Relaxed point defects in Ga8SbAs7 (F-43m)

Each is one defect in a periodic cell, named by the atoms that it adds and removes. Nearby atoms may have rearranged, and its site needn't be the most stable one. Unless it was free, the lattice is the bulk crystal's, which may come from another functional.

One interstitial H atom (As28Ga32HSb4, charge +1), loosely relaxed in r2SCAN:
65
Lattice="0 11.456 0 -11.456 0 0 0 0 11.456" pbc="T T T"
As -5.718 0.023 0.007
As -2.861 2.899 0.002
As -11.449 5.766 0.001
As -8.582 8.618 0.005
As -2.84 8.63 0.017
Ga -10.241 1.869 1.2
Ga -4.292 1.46 1.423
Ga -1.451 4.367 1.422
Ga -10.022 7.189 1.429
Ga -7.055 9.956 1.411
Ga -7.181 4.316 1.497
Ga -4.203 7.225 1.485
Ga -1.481 10.005 1.526
H -9.377 0.378 2.008
As -2.874 0.029 2.875
As -5.718 2.902 2.852
As -0.044 2.956 2.914
As -8.583 5.77 2.866
As -2.861 5.752 2.882
As -5.673 8.569 2.885
As 0 8.603 2.878
As -8.43 11.252 3.029
Ga -1.438 1.428 4.311
Ga -7.194 1.568 4.255
Ga -9.954 4.314 4.26
Ga -4.291 4.318 4.311
Ga -7.14 7.169 4.314
Ga -1.487 7.234 4.26
Ga -4.235 9.993 4.259
Ga -10.061 9.961 4.387
As -11.452 0.018 5.742
Sb -5.734 0.03 5.721
As -8.601 2.905 5.729
As -2.854 2.884 5.735
As -5.713 5.745 5.739
Sb 0 5.765 5.749
As -2.855 8.622 5.744
As -8.572 8.581 5.769
Ga -10.028 1.463 7.155
Ga -4.243 1.508 7.208
Ga -7.142 4.322 7.159
Ga -1.481 4.271 7.217
Ga -9.97 7.233 7.241
Ga -4.293 7.184 7.164
Ga -7.2 9.998 7.218
Ga -1.42 10.049 7.177
As -8.585 0.035 8.582
As -2.87 0.025 8.589
As -11.45 2.895 8.595
As -5.717 2.887 8.595
As -8.567 5.765 8.585
As -2.854 5.76 8.599
As -11.436 8.63 8.616
As -5.716 8.625 8.598
Ga -1.506 1.526 9.949
Ga -7.141 1.433 10.01
Ga -4.237 4.274 9.969
Ga -10.027 4.373 9.991
Ga -7.202 7.248 9.97
Ga -1.421 7.195 10.033
Ga -9.935 10.015 9.973
Ga -4.285 10.05 10.037
Sb -0.034 0.012 11.431
As -8.53 2.966 11.406
Sb -5.704 5.773 11.448

One interstitial H atom (As28Ga32HSb4, charge -1), loosely relaxed in r2SCAN:
65
Lattice="0 11.456 0 -11.456 0 0 0 0 11.456" pbc="T T T"
As -8.59 2.879 0.008
As -2.861 2.864 0.006
Sb -5.738 5.722 0.005
As -8.576 8.608 0.006
As -2.847 8.593 0.011
Sb -0.004 11.447 0.007
Ga -4.304 1.424 1.432
Ga -1.418 4.31 1.418
Ga -10.011 7.171 1.421
Ga -7.145 10.038 1.428
Ga -9.974 1.49 1.476
Ga -7.204 4.226 1.5
Ga -4.238 7.208 1.476
Ga -1.501 9.981 1.501
As -8.589 5.717 2.849
As -0.01 8.593 2.847
As -8.578 0.02 2.853
As -5.733 2.835 2.893
As -0.006 2.865 2.863
As -2.861 5.723 2.864
As -5.707 8.605 2.853
As -2.893 11.451 2.893
Ga -9.975 4.253 4.239
Ga -7.151 7.155 4.25
Ga -1.473 7.208 4.24
Ga -10.029 10.032 4.249
Ga -7.173 1.424 4.305
Ga -1.431 1.423 4.304
Ga -4.303 4.296 4.304
Ga -4.304 10.011 4.305
As -8.628 8.556 5.617
As -11.435 0.003 5.722
As -2.893 2.834 5.733
As -8.579 2.876 5.708
As -5.721 5.749 5.722
Sb -0.004 5.721 5.741
As -2.852 8.605 5.707
Sb -5.891 11.293 5.891
Ga -7.144 4.3 7.145
Ga -1.429 10.038 7.147
Ga -4.305 1.423 7.174
Ga -10.03 1.477 7.15
Ga -1.501 4.225 7.204
Ga -9.938 7.244 7.212
Ga -4.249 7.155 7.151
Ga -7.497 9.687 7.496
H -8.456 8.729 8.451
As -2.852 0.021 8.58
As -8.629 0.109 8.629
As -5.707 2.875 8.58
As -0.008 2.881 8.591
As -8.575 5.722 8.575
As -2.848 5.717 8.59
As -5.619 8.553 8.63
As -0.004 8.608 8.576
Ga -7.213 7.242 9.942
Ga -9.941 9.972 9.942
Ga -7.15 1.476 10.03
Ga -1.473 1.49 9.975
Ga -10.012 4.311 10.013
Ga -4.238 4.252 9.976
Ga -1.42 7.173 10.01
Ga -4.249 10.031 10.029
As -5.72 0.004 11.436
As -11.443 5.745 11.442

One interstitial Li atom (As56Ga64LiSb8, charge +1), relaxed in r2SCAN:
129
Lattice="-11.456 0 11.456 0 11.456 11.456 -11.456 11.456 0" pbc="T T T"
Sb -5.73 5.725 0.008
As -0.013 2.852 2.85
As -5.728 2.865 2.864
As -8.59 5.728 2.865
As -2.87 5.728 2.865
As -5.728 8.586 2.866
As -8.605 11.443 2.85
Ga -4.304 4.3 4.3
Ga -7.155 7.152 4.301
Ga -10.028 10.014 4.3
Ga -12.896 12.884 4.301
Sb -5.728 0.006 5.725
As -8.59 2.865 5.727
As -2.868 2.866 5.727
Sb -11.447 5.725 5.725
As -5.727 5.727 5.728
Sb -0.007 5.739 5.737
As -14.312 8.6 5.716
As -8.59 8.586 5.728
As -2.864 8.592 5.732
Sb -5.714 11.444 5.742
As -11.459 11.451 5.718
As -8.614 14.301 5.746
Ga -7.155 4.3 7.151
Ga -9.97 7.212 7.211
Ga -4.301 7.154 7.154
Ga -12.883 10.03 7.164
Ga -7.214 9.96 7.214
Ga -15.7 12.942 7.21
Ga -10.061 12.851 7.194
Ga -12.949 15.699 7.211
As -5.727 2.865 8.586
As -14.309 5.715 8.601
As -8.589 5.727 8.585
As -2.861 5.73 8.591
As -17.194 8.601 8.6
As -11.452 8.591 8.591
As -5.724 8.591 8.593
As 0.001 8.594 8.594
As -14.321 11.46 8.591
As -8.579 11.451 8.599
As -2.86 11.455 8.595
As -11.461 14.331 8.598
As -5.716 14.309 8.607
As -8.601 17.194 8.604
Ga -10.026 4.301 10.012
Ga -12.881 7.164 10.03
Ga -7.213 7.212 9.962
Ga -15.748 10.03 10.03
Ga -9.976 9.974 9.972
Ga -4.297 10.028 10.027
Ga -18.61 12.882 10.012
Ga -12.939 12.937 9.974
Ga -7.157 12.885 10.043
Ga -15.698 15.699 9.959
Ga -10.027 15.755 10.041
Ga -12.882 18.614 10.027
As -8.604 2.849 11.441
As -11.461 5.714 11.45
Sb -5.715 5.738 11.448
As -8.578 8.6 11.449
As -14.32 8.591 11.46
As -2.86 8.593 11.454
Sb -0.005 11.449 11.45
As -17.195 11.451 11.452
Sb -11.453 11.458 11.459
As -5.721 11.456 11.456
As -14.314 14.333 11.451
As -8.59 14.323 11.463
As -2.865 14.315 11.455
As -11.455 17.188 11.456
As -8.596 20.047 11.455
Ga -10.063 7.196 12.847
Ga -15.715 12.847 12.849
Ga -12.899 4.302 12.883
Ga -15.701 7.212 12.941
Ga -18.611 10.014 12.884
Ga -12.938 9.974 12.936
Ga -7.157 10.043 12.885
Ga -21.436 12.933 12.932
Ga -9.969 12.943 12.942
Ga -4.302 12.889 12.888
Ga -18.671 15.697 12.878
Ga -7.212 15.701 12.947
Ga -12.87 15.755 12.885
Ga -10.024 18.61 12.888
Ga -15.694 18.675 12.938
Ga -12.94 21.428 12.941
As -8.617 5.751 14.294
As -11.461 8.599 14.332
As -5.719 8.603 14.311
As -14.311 11.449 14.335
As -8.588 11.465 14.321
As -2.864 11.455 14.316
As -17.164 14.295 14.295
As -11.448 14.322 14.322
As -14.308 17.193 14.311
As -11.457 20.046 14.315
Ga -12.951 7.213 15.698
Ga -15.699 9.96 15.698
Ga -18.671 12.879 15.701
Ga -7.21 12.947 15.7
Ga -21.485 15.698 15.695
Ga -9.964 15.701 15.699
Li -18.583 15.764 15.737
Ga -12.927 18.667 15.702
Ga -15.7 21.441 15.7
Ga -10.025 10.043 15.752
Ga -12.867 12.884 15.755
Ga -15.691 15.755 15.759
Ga -18.611 18.673 15.758
As -8.601 8.604 17.192
As -11.453 11.455 17.19
As -14.304 14.307 17.196
As -17.154 17.214 17.214
Ga -12.883 10.028 18.613
Ga -10.022 12.888 18.609
Ga -15.694 12.937 18.675
Ga -12.925 15.703 18.667
Ga -18.609 15.757 18.674
Ga -21.43 18.673 18.673
Ga -15.712 18.654 18.655
Ga -18.664 21.44 18.665
As -8.594 11.453 20.044
As -11.455 14.315 20.046
Ga -12.939 12.941 21.428
Ga -15.7 15.704 21.441
Ga -18.665 18.668 21.441
Ga -21.426 21.428 21.426

One interstitial Cu atom (As28CuGa32Sb4, charge -1), loosely relaxed in r2SCAN:
65
Lattice="0 11.456 0 -11.456 0 0 0 0 11.456" pbc="T T T"
As -0.049 5.673 0.051
Ga -4.361 1.374 1.361
Ga -7.184 4.278 1.446
Ga -10.047 7.137 1.425
Ga -7.2 9.982 1.448
Ga -1.449 10.008 1.444
Ga -9.927 1.487 1.489
Ga -1.505 4.232 1.5
Ga -4.24 7.26 1.488
As -8.573 5.739 2.847
As -11.444 8.615 2.844
As -2.855 0.007 2.858
As -11.399 2.841 2.887
Cu -2.881 2.755 2.914
As -5.728 2.867 2.85
As -2.884 5.791 2.884
As -5.732 8.605 2.86
As -8.58 11.449 2.86
Ga -7.219 1.488 4.237
Ga -9.929 4.238 4.242
Ga -1.491 7.263 4.238
Ga -4.24 9.969 4.238
Ga -4.342 4.344 4.333
Ga -7.155 7.157 4.304
Ga -10.011 10.013 4.306
Ga -1.35 1.36 4.366
Sb -5.72 0.01 5.718
As -8.579 2.865 5.732
As -2.853 2.864 5.717
Sb -11.432 5.757 5.686
As -8.579 8.59 5.726
As -2.864 8.607 5.732
As -5.764 5.741 5.764
As -11.417 11.398 5.782
Ga -10.014 1.42 7.166
Ga -4.239 1.489 7.213
Ga -7.197 4.279 7.194
Ga -1.453 4.275 7.175
Ga -9.966 7.215 7.214
Ga -4.307 7.159 7.156
Ga -7.201 9.979 7.201
Ga -1.449 9.981 7.2
As -11.445 2.879 8.569
As -5.732 2.865 8.575
As -8.607 5.734 8.606
As -2.847 5.739 8.571
As -11.447 8.573 8.608
As -5.725 8.594 8.582
As -8.582 11.454 8.587
As -2.863 11.45 8.574
Ga -1.493 1.487 9.923
Ga -4.242 4.237 9.924
Ga -7.159 1.421 10.017
Ga -10.047 4.3 10.043
Ga -1.423 7.133 10.046
Ga -7.217 7.216 9.964
Ga -9.966 9.966 9.965
Ga -4.306 10.019 10.013
Sb -11.427 0.043 11.423
As -2.888 2.841 11.396
As -8.573 2.878 11.44
Sb -5.686 5.756 11.427
As -8.608 8.575 11.447
As -2.846 8.611 11.44
As -5.776 11.403 11.426

One interstitial Cu atom (As56CuGa64Sb8, charge +1), relaxed in r2SCAN:
129
Lattice="-11.456 0 11.456 0 11.456 11.456 -11.456 11.456 0" pbc="T T T"
As -2.865 2.866 0.01
Sb -5.728 5.728 0.009
As -8.592 8.591 0.01
As -2.864 0.006 2.863
As -5.733 2.869 2.87
As -0.003 2.865 2.862
As -8.591 5.731 2.869
As -2.869 5.733 2.871
As -11.455 8.605 2.863
As -5.731 8.59 2.87
As -8.604 11.455 2.863
Ga -4.304 4.305 4.302
Ga -7.159 7.159 4.305
Ga -10.035 10.036 4.316
Ga -12.888 12.891 4.301
As -8.596 2.871 5.733
As -2.867 2.869 5.725
As -5.733 5.731 5.732
As -8.595 8.597 5.731
As -2.873 8.595 5.735
As -11.465 11.465 5.736
As -14.35 8.622 5.751
As -8.621 14.351 5.751
Ga -7.157 4.306 7.157
Ga -9.99 7.232 7.208
Ga -4.307 7.158 7.157
Ga -12.893 10.045 7.17
Ga -7.23 9.991 7.209
Ga -15.699 12.942 7.201
Ga -10.045 12.895 7.17
Ga -12.94 15.702 7.202
As -11.45 2.858 8.602
As -5.727 2.861 8.582
As -14.322 5.727 8.604
As -8.607 5.737 8.584
As -2.862 5.727 8.582
As -17.187 8.59 8.603
As -11.469 8.6 8.597
As -5.739 8.607 8.585
As -2.856 11.449 8.603
As -14.329 11.469 8.598
As -8.601 11.469 8.596
As -11.471 14.329 8.599
As -5.726 14.323 8.604
As -8.591 17.187 8.604
Ga -7.312 7.311 9.931
Ga -15.695 15.696 9.947
Ga -10.037 4.313 10.028
Ga -12.887 7.159 10.035
Ga -15.751 10.024 10.028
Ga -9.998 10 9.966
Ga -4.313 10.04 10.028
Ga -18.599 12.872 10.013
Ga -7.159 12.889 10.035
Ga -12.954 12.954 9.976
Ga -10.024 15.752 10.028
Ga -12.871 18.6 10.014
Sb -5.778 5.779 11.339
As -8.602 2.842 11.43
As -2.838 8.608 11.431
As -11.46 5.729 11.464
As -14.321 8.589 11.462
As -8.631 8.63 11.477
As -17.184 11.446 11.453
Sb -11.473 11.473 11.462
As -5.731 11.461 11.465
As -14.336 14.333 11.468
As -8.589 14.322 11.461
As -11.447 17.183 11.454
Ga -12.891 4.305 12.893
Ga -15.702 7.214 12.947
Ga -10.043 7.16 12.894
Ga -18.61 10.026 12.891
Ga -12.937 9.964 12.941
Ga -7.158 10.043 12.894
Ga -15.74 12.849 12.879
Ga -21.438 12.94 12.944
Ga -9.963 12.939 12.94
Ga -4.303 12.893 12.892
Ga -18.727 15.685 12.902
Ga -12.852 15.741 12.877
Ga -7.214 15.703 12.947
Ga -10.026 18.611 12.891
Ga -15.682 18.73 12.899
Ga -12.935 21.445 12.946
Cu -16.395 16.388 13.612
As -8.593 5.725 14.314
As -11.46 8.592 14.33
As -5.721 8.594 14.313
As -14.311 11.44 14.328
As -8.592 11.46 14.329
As -17.195 14.241 14.35
As -11.442 14.312 14.326
As -14.243 17.198 14.35
Ga -12.95 7.215 15.707
Ga -15.705 9.966 15.701
Ga -7.214 12.95 15.705
Ga -21.442 15.706 15.692
Ga -9.966 15.705 15.7
Ga -18.602 18.605 15.749
Ga -15.704 21.446 15.692
Ga -10.018 10.02 15.759
Ga -18.747 12.918 15.769
Ga -12.861 12.863 15.751
Ga -12.919 18.748 15.769
Ga -15.713 15.71 15.902
Sb -11.458 5.733 17.181
As -11.445 11.446 17.193
Sb -17.18 11.461 17.186
Sb -5.734 11.459 17.181
As -14.273 14.275 17.233
As -17.184 17.184 17.21
Sb -11.461 17.181 17.185
As -20.035 20.036 17.181
Ga -12.881 10.02 18.617
Ga -10.019 12.883 18.617
Ga -18.616 15.757 18.637
Ga -15.756 18.617 18.635
Ga -15.708 12.927 18.699
Ga -12.926 15.712 18.698
Ga -21.417 18.659 18.663
Ga -18.658 21.418 18.664
As -22.9 20.04 20.044
As -20.041 22.9 20.043
Ga -12.942 12.945 21.441
Ga -15.699 15.702 21.443
Ga -18.667 18.667 21.44
Ga -21.418 21.419 21.425
Sb -22.905 22.908 22.903

One interstitial S atom (As28Ga32SSb4, charge -2), relaxed in r2SCAN:
65
Lattice="0 11.456 0 -11.456 0 0 0 0 11.456" pbc="T T T"
Sb -5.709 5.699 0.003
As -0.021 5.683 0.02
Sb -0.005 11.44 0.001
Ga -10.027 7.131 1.41
Ga -7.141 10.016 1.4
Ga -9.894 1.447 1.46
Ga -4.217 1.487 1.464
Ga -7.28 4.242 1.459
Ga -1.494 4.205 1.491
Ga -4.248 7.271 1.461
Ga -1.462 9.866 1.46
As -5.898 2.861 2.841
As -2.85 5.904 2.849
As -2.839 11.262 2.835
As -11.254 2.848 2.851
S -2.861 2.844 2.855
As -8.581 5.756 2.854
As -11.4 8.575 2.858
As -5.755 8.583 2.851
As -8.575 11.402 2.852
Ga -7.261 1.467 4.238
Ga -1.47 1.487 4.213
Ga -9.889 4.242 4.247
Ga -4.218 4.234 4.215
Ga -1.463 7.27 4.247
Ga -4.237 9.902 4.234
Ga -7.137 7.142 4.297
Ga -10.017 10.024 4.3
As -11.454 0.002 5.703
Sb -5.699 0.005 5.696
As -5.703 5.703 5.7
Sb -0.004 5.699 5.707
As -8.581 8.576 5.717
As -8.578 2.851 5.755
As -2.854 8.583 5.753
As -2.842 2.861 5.894
Ga -10.016 1.404 7.14
Ga -7.143 4.3 7.14
Ga -4.3 7.141 7.134
Ga -1.403 10.015 7.139
Ga -9.967 7.186 7.192
Ga -7.183 9.967 7.181
Ga -4.24 1.466 7.257
Ga -1.461 4.242 7.279
As -11.405 2.844 8.581
As -5.758 2.85 8.574
As -8.589 5.706 8.586
As -2.856 5.757 8.579
As -11.444 8.571 8.583
As -5.719 8.575 8.578
As -8.577 11.434 8.575
As -2.854 11.401 8.571
Ga -1.463 1.448 9.888
Ga -4.251 4.242 9.885
Ga -7.142 1.404 10.014
Ga -10.032 4.288 10.03
Ga -1.412 7.131 10.025
Ga -7.194 7.184 9.965
Ga -9.967 9.963 9.966
Ga -4.303 10.023 10.013
As -2.853 2.849 11.248
As -8.584 2.843 11.404
As -8.584 8.569 11.442
As -2.859 8.575 11.397
As -5.705 0.002 11.451

One interstitial S atom (As28Ga32SSb4), loosely relaxed in r2SCAN:
65
Lattice="0 11.456 0 -11.456 0 0 0 0 11.456" pbc="T T T"
Sb -0.067 0.104 0.039
As -8.593 2.87 0.023
As -11.41 5.79 0.007
As -8.64 8.584 0.024
As -2.862 8.611 0.013
As -5.866 11.316 0.003
Sb -5.732 5.767 0.051
S -1.987 2.683 1.285
Ga -4.486 1.263 1.448
Ga -9.984 1.548 1.543
Ga -7.214 4.247 1.501
Ga -10.017 7.183 1.473
Ga -4.238 7.268 1.512
Ga -7.234 9.96 1.472
Ga -1.494 9.997 1.5
Ga -1.117 4.634 1.776
As -8.615 -0.001 2.872
As -5.735 2.858 2.867
As -8.571 5.741 2.898
As -2.868 5.837 2.948
As -5.742 8.598 2.904
As -0.008 8.617 2.884
As -2.907 11.433 2.897
As -11.256 2.948 3.097
Ga -7.216 1.472 4.245
Ga -1.416 1.455 4.289
Ga -4.274 4.289 4.301
Ga -7.146 7.157 4.333
Ga -1.477 7.27 4.301
Ga -10.028 10.036 4.326
Ga -4.249 9.962 4.282
Ga -9.817 4.312 4.443
As -2.857 2.862 5.738
As -5.726 5.704 5.741
Sb -5.749 11.449 5.74
As -0.009 11.453 5.741
As -8.526 2.832 5.818
Sb -11.443 5.775 5.782
As -8.599 8.588 5.756
As -2.879 8.583 5.755
Ga -1.418 9.97 7.126
Ga -10.042 1.416 7.185
Ga -4.256 1.48 7.198
Ga -7.138 4.285 7.2
Ga -1.479 4.252 7.21
Ga -4.313 7.146 7.162
Ga -7.227 9.971 7.237
Ga -9.963 7.233 7.279
As -2.917 11.325 8.478
As -5.738 2.847 8.611
As -0.032 2.857 8.601
As -8.596 5.707 8.626
As -2.843 5.757 8.59
As -11.447 8.622 8.634
As -5.759 8.558 8.601
As -8.622 11.44 8.621
Ga -1.56 1.353 9.787
Ga -4.317 4.363 9.911
Ga -7.187 1.405 10.045
Ga -7.245 7.213 10.006
Ga -1.429 7.189 10.045
Ga -4.336 9.99 10.029
Ga -10.044 4.278 10.054
Ga -10.023 10.025 10.056
As -3.364 2.453 11.006

One interstitial S atom (As28Ga32SSb4, charge -1, atomic moments summing to 0.6 μB), relaxed in r2SCAN:
65
Lattice="0 11.456 0 -11.456 0 0 0 0 11.456" pbc="T T T"
As -0.016 5.694 0.005
Ga -4.211 1.469 1.416
Ga -1.504 4.222 1.429
Ga -10.028 7.136 1.403
Ga -7.146 10.013 1.394
Ga -9.906 1.433 1.461
Ga -7.253 4.253 1.456
Ga -4.266 7.272 1.458
Ga -1.446 9.896 1.462
As -11.309 2.841 2.842
As -5.826 2.866 2.834
As -8.587 5.742 2.847
As -2.865 5.879 2.841
As -2.842 11.298 2.841
S -2.841 2.856 2.858
As -11.403 8.577 2.858
As -5.76 8.588 2.852
As -8.562 11.413 2.853
Ga -7.218 1.465 4.233
Ga -9.918 4.241 4.241
Ga -1.464 7.254 4.24
Ga -4.245 9.914 4.236
Ga -1.447 1.45 4.296
Ga -4.222 4.269 4.293
Ga -7.15 7.143 4.296
Ga -10.002 10.017 4.301
As -8.575 2.845 5.723
As -5.722 5.715 5.716
Sb -0.004 5.704 5.709
As -8.578 8.576 5.726
As -2.859 8.577 5.735
As -11.439 11.434 5.725
Sb -5.701 11.452 5.712
As -2.845 2.853 5.911
Ga -9.999 1.409 7.138
Ga -7.161 4.291 7.136
Ga -4.299 7.148 7.138
Ga -1.416 9.995 7.141
Ga -9.967 7.186 7.191
Ga -7.188 9.966 7.195
Ga -4.249 1.455 7.271
Ga -1.448 4.247 7.282
As -11.395 2.844 8.58
As -5.77 2.851 8.572
As -8.59 5.708 8.582
As -2.856 5.758 8.574
As -11.446 8.566 8.579
As -5.721 8.575 8.582
As -8.576 11.437 8.582
As -2.856 11.389 8.573
Ga -1.457 1.44 9.871
Ga -4.261 4.249 9.87
Ga -7.147 1.405 10.023
Ga -10.022 4.29 10.031
Ga -1.418 7.14 10.023
Ga -7.204 7.192 9.959
Ga -9.969 9.958 9.955
Ga -4.303 10.011 10.021
As -2.859 2.846 11.225
As -8.584 2.847 11.43
Sb -5.711 5.712 11.444
As -8.589 8.573 11.438
As -2.853 8.582 11.421
Sb -11.453 11.443 11.445
As -5.712 11.449 11.446

One interstitial F atom (As28FGa32Sb4, charge -1), loosely relaxed in r2SCAN:
65
Lattice="0 11.456 0 -11.456 0 0 0 0 11.456" pbc="T T T"
As -5.696 0.013 0.01
As -0.042 5.663 0.04
Ga -10.038 7.122 1.404
Ga -7.14 10.025 1.398
Ga -9.915 1.459 1.464
Ga -4.192 1.493 1.481
Ga -7.209 4.232 1.47
Ga -1.537 4.154 1.535
Ga -4.239 7.217 1.471
Ga -1.47 9.924 1.463
F -2.79 2.848 2.788
As -8.572 5.729 2.846
As -5.732 8.58 2.845
As -2.849 11.371 2.847
As -11.345 2.843 2.851
As -5.757 2.853 2.854
As -2.864 5.778 2.864
As -11.433 8.576 2.855
As -8.573 11.427 2.858
Ga -7.209 1.472 4.231
Ga -1.483 1.494 4.188
Ga -9.918 4.236 4.236
Ga -4.249 4.252 4.248
Ga -1.472 7.219 4.236
Ga -4.235 9.935 4.232
Ga -7.141 7.145 4.292
Ga -10.028 10.028 4.299
As -0.014 0.013 5.692
As -8.574 2.845 5.73
Sb -11.443 5.707 5.705
As -5.713 5.707 5.707
As -8.587 8.578 5.718
As -2.849 8.581 5.729
Sb -5.712 11.442 5.709
As -2.855 2.852 5.756
Ga -10.026 1.405 7.135
Ga -7.143 4.294 7.141
Ga -4.296 7.143 7.136
Ga -1.403 10.026 7.137
Ga -4.234 1.473 7.206
Ga -1.472 4.233 7.207
Ga -9.966 7.195 7.202
Ga -7.201 9.961 7.197
As -5.732 2.845 8.574
As -11.434 2.855 8.572
As -8.59 5.709 8.586
As -2.849 5.731 8.571
As -11.45 8.572 8.587
As -5.721 8.578 8.582
As -8.586 11.438 8.582
As -2.861 11.43 8.57
Ga -1.465 1.459 9.915
Ga -4.238 4.237 9.916
Ga -7.14 1.404 10.023
Ga -10.04 4.299 10.037
Ga -1.406 7.122 10.037
Ga -7.205 7.195 9.962
Ga -9.969 9.959 9.965
Ga -4.303 10.028 10.024
As -2.854 2.843 11.343
As -8.574 2.856 11.431
Sb -5.708 5.707 11.441
As -8.59 8.572 11.446
As -2.862 8.574 11.43
Sb -11.453 11.451 11.453

One interstitial F atom (As28FGa32Sb4, charge +1), loosely relaxed in r2SCAN:
65
Lattice="0 11.456 0 -11.456 0 0 0 0 11.456" pbc="T T T"
As -5.744 0.022 0.004
As -11.429 5.713 0.006
As -2.849 8.606 0.013
Ga -4.299 1.419 1.407
Ga -7.224 4.233 1.427
Ga -1.434 4.291 1.4
Ga -10.033 7.159 1.409
Ga -7.165 10.019 1.401
Ga -9.976 1.482 1.461
Ga -4.241 7.21 1.459
Ga -1.472 9.984 1.487
As -5.768 2.829 2.813
As -0.032 2.84 2.833
As -8.626 5.689 2.817
As -2.859 5.732 2.837
As -5.72 8.594 2.833
As -8.616 11.425 2.831
As -2.869 0.001 2.853
As -11.452 8.589 2.853
Ga -7.244 1.441 4.203
Ga -10.015 4.212 4.205
Ga -4.251 4.214 4.188
Ga -7.239 7.206 4.189
Ga -1.472 7.199 4.225
Ga -4.26 9.983 4.226
Ga -1.439 1.421 4.298
Ga -10.03 10.015 4.297
As -6.107 5.345 5.362
Sb -5.729 0.013 5.706
As -8.721 2.734 5.669
As -2.862 2.878 5.733
Sb -11.447 5.726 5.704
As -8.578 8.589 5.735
As -2.834 8.623 5.688
As -0.024 11.427 5.71
F -5.254 6.173 6.852
Ga -7.344 4.11 7.123
Ga -1.416 10.038 7.148
Ga -10.094 1.359 7.161
Ga -4.249 1.49 7.195
Ga -1.463 4.263 7.203
Ga -9.97 7.204 7.195
Ga -7.192 9.991 7.2
Ga -3.963 7.491 7.505
As -2.862 0.014 8.573
As -5.744 2.87 8.553
As -0.009 2.855 8.576
As -8.585 5.712 8.552
As -11.44 8.592 8.577
As -8.599 11.443 8.577
As -2.756 5.736 8.682
As -5.719 8.696 8.678
Ga -4.255 4.251 9.946
Ga -7.201 7.198 9.945
Ga -7.161 1.426 9.998
Ga -1.487 1.488 9.96
Ga -10.029 4.294 9.998
Ga -9.969 9.97 9.962
Ga -1.354 7.186 10.088
Ga -4.268 10.101 10.085
Sb -0.002 0.001 11.439
As -8.603 2.853 11.42
As -2.877 2.861 11.433
Sb -5.727 5.725 11.437
As -8.592 8.578 11.43

One interstitial F atom (As28FGa32Sb4, atomic moments summing to 0.6 μB), loosely relaxed in r2SCAN:
65
Lattice="0 11.456 0 -11.456 0 0 0 0 11.456" pbc="T T T"
As -2.853 8.604 0.01
Ga -4.307 1.397 1.395
Ga -1.431 4.291 1.408
Ga -10.055 7.15 1.397
Ga -7.164 10.023 1.408
Ga -9.973 1.483 1.465
Ga -7.217 4.238 1.467
Ga -4.242 7.213 1.472
Ga -1.476 9.98 1.49
As -5.727 2.807 2.799
As -0.018 2.848 2.847
As -8.647 5.727 2.801
As -2.857 5.728 2.844
As -5.726 8.599 2.844
As -8.606 11.439 2.845
As -0.003 8.584 2.854
As -2.871 11.453 2.855
Ga -7.234 1.475 4.213
Ga -9.981 4.22 4.214
Ga -4.265 4.227 4.216
Ga -7.228 7.194 4.217
Ga -1.478 7.202 4.236
Ga -4.253 9.977 4.236
Ga -1.44 1.425 4.3
Ga -10.03 10.016 4.297
As -6.281 5.177 5.138
Sb -5.727 0.018 5.708
As -8.702 2.753 5.706
As -2.851 2.881 5.736
Sb -11.438 5.728 5.709
As -8.576 8.605 5.736
As -2.842 8.612 5.712
As -0.028 11.425 5.709
F -5.227 6.183 6.792
Ga -10.09 1.365 7.147
Ga -7.274 4.182 7.119
Ga -1.423 10.033 7.147
Ga -4.243 1.495 7.199
Ga -1.457 4.265 7.212
Ga -9.96 7.212 7.199
Ga -7.193 10.001 7.209
Ga -4.026 7.422 7.479
As -8.6 0.004 8.583
As -2.861 0.012 8.58
As -11.453 2.855 8.583
As -5.731 2.882 8.561
As -8.574 5.724 8.562
As -11.442 8.595 8.579
As -2.757 5.734 8.689
As -5.723 8.692 8.674
Ga -7.152 1.442 9.999
Ga -1.484 1.491 9.962
Ga -10.014 4.302 10
Ga -4.247 4.254 9.958
Ga -7.2 7.208 9.957
Ga -9.964 9.972 9.961
Ga -1.362 7.179 10.08
Ga -4.279 10.085 10.071
As -5.747 0.009 11.445
As -8.592 2.863 11.434
As -2.875 2.855 11.441
As -11.44 5.708 11.449
Sb -5.728 5.727 11.447
As -8.598 8.581 11.439
Sb -0.001 11.454 11.442

One interstitial O atom (As28Ga32OSb4, charge -2), relaxed in r2SCAN:
65
Lattice="0 11.456 0 -11.456 0 0 0 0 11.456" pbc="T T T"
As -8.577 2.861 0.017
As -2.846 8.584 0.02
As -8.572 8.58 0.112
Ga -4.287 1.414 1.419
Ga -9.977 1.453 1.445
Ga -7.154 4.258 1.443
Ga -1.413 4.288 1.415
Ga -4.247 7.169 1.446
Ga -1.439 10.006 1.44
Ga -10.021 7.144 1.456
Ga -7.139 10.024 1.464
As -8.577 5.688 2.842
As -5.689 8.575 2.849
As -0.02 8.583 2.847
As -8.581 0.017 2.855
As -11.442 2.848 2.851
As -5.721 2.84 2.86
As -2.855 5.706 2.857
As -2.857 11.436 2.858
Ga -9.977 4.252 4.246
Ga -7.144 7.137 4.24
Ga -1.445 7.169 4.248
Ga -10.029 10.023 4.24
Ga -7.167 1.433 4.267
Ga -1.418 1.413 4.288
Ga -4.294 4.277 4.296
Ga -4.259 9.977 4.26
As -8.586 8.581 5.58
As -2.858 2.839 5.723
As -8.576 2.85 5.689
As -5.722 5.721 5.722
As -2.848 8.575 5.69
As -11.442 11.441 5.726
Sb -11.354 5.795 5.781
Sb -5.816 11.33 5.817
Ga -10.023 1.467 7.143
Ga -7.137 4.245 7.14
Ga -4.239 7.135 7.144
Ga -1.464 10.024 7.141
Ga -4.267 1.433 7.168
Ga -1.442 4.258 7.155
Ga -9.769 7.388 7.381
Ga -7.4 9.759 7.4
As -2.854 0.018 8.582
As -8.582 0.123 8.584
As -5.687 2.85 8.579
As -0.016 2.861 8.577
As -8.578 5.592 8.579
As -2.839 5.688 8.579
O -8.573 8.584 8.576
As -5.579 8.58 8.585
As -0.109 8.582 8.574
Ga -7.38 7.388 9.769
Ga -9.769 9.776 9.772
Ga -7.142 1.468 10.025
Ga -1.442 1.453 9.977
Ga -10.02 4.25 10.021
Ga -4.244 4.252 9.978
Ga -1.453 7.146 10.022
Ga -4.24 10.022 10.029
As -2.848 2.848 11.443
As -11.438 5.722 11.439
Sb -5.78 5.795 11.355
Sb -11.354 11.376 11.356
As -5.723 11.441 11.442
